Relaxed structures from a DFT study of Ti on Al's site at the intrinsic stacking fault on (111) in AlP (F-43m)

They can include metastable forms, forms that only their symmetry keeps from distorting, and reference structures, such as a clean host or a free molecule. Many lattices were held, and may come from another functional. Learned potentials proposed many of the starting structures, and made any amorphous part.

A periodic cell with the fault and a point defect at one site (95 Al, 96 P and 1 Ti atoms, charge +1), relaxed in r2SCAN:
192
Lattice="11.6084 -6.7021 0 0 13.4042 0 0 0 25.2968" pbc="T T T"
Al 9.678 -3.314 0.005
Al 3.902 -0.021 0.005
Al 9.642 3.335 0.005
Al 1.933 3.388 0.005
Al 7.71 6.681 0.005
Al 1.97 10.037 0.005
P 5.803 -3.349 2.36
P 9.668 -3.346 2.365
P 0.001 0.001 2.384
P 3.877 0.004 2.365
P 7.74 0.001 2.359
P 9.674 3.345 2.365
P 1.941 3.356 2.365
P 5.806 3.353 2.36
P 0.001 6.701 2.36
P 3.87 6.703 2.359
P 7.734 6.706 2.365
P 1.936 10.047 2.364
Al 7.733 -4.463 3.161
Al 1.969 -1.135 3.165
Al 5.812 -1.119 3.16
Al 9.673 -1.109 3.159
Al 3.877 2.239 3.161
Al 7.734 2.23 3.159
Al 0.001 2.273 3.165
Al 1.937 5.593 3.16
Al 5.798 5.584 3.159
Al 9.642 5.567 3.165
Al 0.001 8.929 3.161
Al 3.876 8.932 3.16
P 7.737 -4.466 5.523
P 1.934 -1.115 5.523
P 5.804 -1.115 5.522
P 9.672 -1.115 5.522
P 0 2.235 5.523
P 3.871 2.237 5.522
P 7.739 2.235 5.522
P 1.935 5.587 5.522
P 5.803 5.587 5.522
P 9.674 5.587 5.523
P 0 8.936 5.522
P 3.869 8.937 5.522
Al 9.669 -5.581 6.314
Al 3.873 -2.235 6.314
Al 7.738 -2.231 6.316
Al 1.938 1.121 6.314
Al 5.805 1.119 6.316
Al 9.673 1.118 6.316
Al 0 4.474 6.314
Al 3.869 4.471 6.316
Al 7.735 4.467 6.314
Al 1.935 7.82 6.316
Al 5.803 7.821 6.316
Al 0 11.167 6.314
P 9.673 -5.583 8.678
P 3.867 -2.232 8.678
P 7.738 -2.232 8.68
P 11.607 -2.233 8.678
P 1.933 1.119 8.678
P 5.803 1.119 8.679
P 9.672 1.119 8.679
P 3.868 4.47 8.679
P 7.739 4.471 8.678
P 11.607 4.47 8.678
P 1.934 7.821 8.679
P 5.803 7.821 8.68
Al 11.607 -6.7 9.474
Al 5.803 -3.349 9.474
Al 9.672 -3.349 9.474
Al 3.869 0.002 9.474
Al 7.738 0.002 9.475
Al 11.607 0.002 9.474
Al 1.934 3.353 9.474
Al 5.803 3.353 9.474
Al 9.673 3.353 9.474
Al 3.868 6.704 9.475
Al 7.737 6.704 9.475
Al 1.933 10.055 9.474
P 11.607 -6.701 11.848
P 5.802 -3.349 11.848
P 9.672 -3.35 11.848
P 3.868 0.001 11.848
P 7.737 0.002 11.849
P 11.607 0.001 11.848
P 1.933 3.352 11.848
P 5.803 3.353 11.848
P 9.672 3.353 11.848
P 3.868 6.704 11.849
P 7.738 6.704 11.848
P 1.933 10.055 11.848
Al 9.672 -5.584 12.64
Al 3.868 -2.233 12.64
Al 7.737 -2.233 12.64
Al 11.607 -2.233 12.64
Al 1.933 1.118 12.64
Al 5.802 1.119 12.639
Al 9.672 1.119 12.639
Al 3.868 4.469 12.639
Al 7.737 4.47 12.64
Al 11.607 4.47 12.64
Al 1.933 7.821 12.639
Al 5.803 7.821 12.64
P 9.672 -5.584 15.017
P 3.869 -2.234 15.017
P 7.738 -2.233 15.017
P 1.934 1.118 15.017
P 5.803 1.118 15.017
P 9.672 1.118 15.017
P -0.001 4.469 15.017
P 3.868 4.469 15.017
P 7.737 4.469 15.017
P 1.934 7.82 15.017
P 5.803 7.82 15.017
P -0.001 11.171 15.017
Al 5.804 -3.351 15.799
Al 9.673 -3.35 15.798
Al -0.001 0.001 15.798
Al 3.869 0.001 15.798
Al 7.738 0.001 15.799
Al 1.934 3.352 15.798
Al 5.802 3.351 15.799
Al 9.672 3.352 15.798
Al -0.001 6.704 15.799
Al 3.869 6.703 15.799
Al 7.738 6.703 15.798
Al 1.934 10.054 15.798
P 5.805 -3.352 18.173
P 9.673 -3.35 18.172
P 0 0 18.173
P 3.871 0 18.172
P 7.739 0 18.172
P 9.673 3.35 18.172
P 1.935 3.352 18.172
P 5.804 3.351 18.173
P 0 6.703 18.173
P 3.869 6.702 18.172
P 7.737 6.702 18.172
P 1.936 10.052 18.172
Al 1.937 -1.118 18.948
Al 0 2.236 18.948
Al 9.672 5.584 18.948
Al 7.74 -4.469 18.953
Al 5.806 -1.118 18.955
Al 9.674 -1.115 18.955
Al 3.869 2.233 18.952
Al 7.738 2.233 18.955
Al 1.935 5.587 18.955
Al 5.803 5.584 18.955
Al 0 8.937 18.953
Al 3.871 8.935 18.955
P 7.738 -4.467 21.333
P 1.942 -1.121 21.328
P 5.808 -1.119 21.331
P 9.675 -1.115 21.331
P 0.001 2.241 21.328
P 3.873 2.235 21.332
P 7.738 2.232 21.331
P 1.936 5.587 21.33
P 5.803 5.583 21.331
P 9.669 5.581 21.328
P 0.001 8.933 21.332
P 3.873 8.934 21.331
Al 9.677 -5.587 22.083
Al 3.879 -2.239 22.114
Al 7.743 -2.232 22.117
Al 1.934 1.115 22.083
Al 5.806 1.113 22.117
Al 9.671 1.118 22.117
Al 0.001 4.477 22.114
Al 3.867 4.47 22.117
Al 7.732 4.463 22.114
Al 1.94 7.82 22.117
Al 5.805 7.815 22.117
Al 0.001 11.172 22.083
P 9.655 -5.573 24.488
P 3.878 -2.238 24.489
P 7.74 -2.233 24.491
P 1.958 1.129 24.487
P 5.807 1.117 24.491
P 9.675 1.116 24.491
P 0.002 4.477 24.489
P 3.871 4.469 24.491
P 7.733 4.464 24.489
P 1.937 7.818 24.491
P 5.805 7.819 24.491
P 0.002 11.145 24.487
Al 5.812 -3.355 25.291
Ti 0.002 0 25.286
Al 7.741 0 25.291
Al 5.799 3.347 25.291
Al 0.001 6.71 25.291
Al 3.871 6.702 25.291
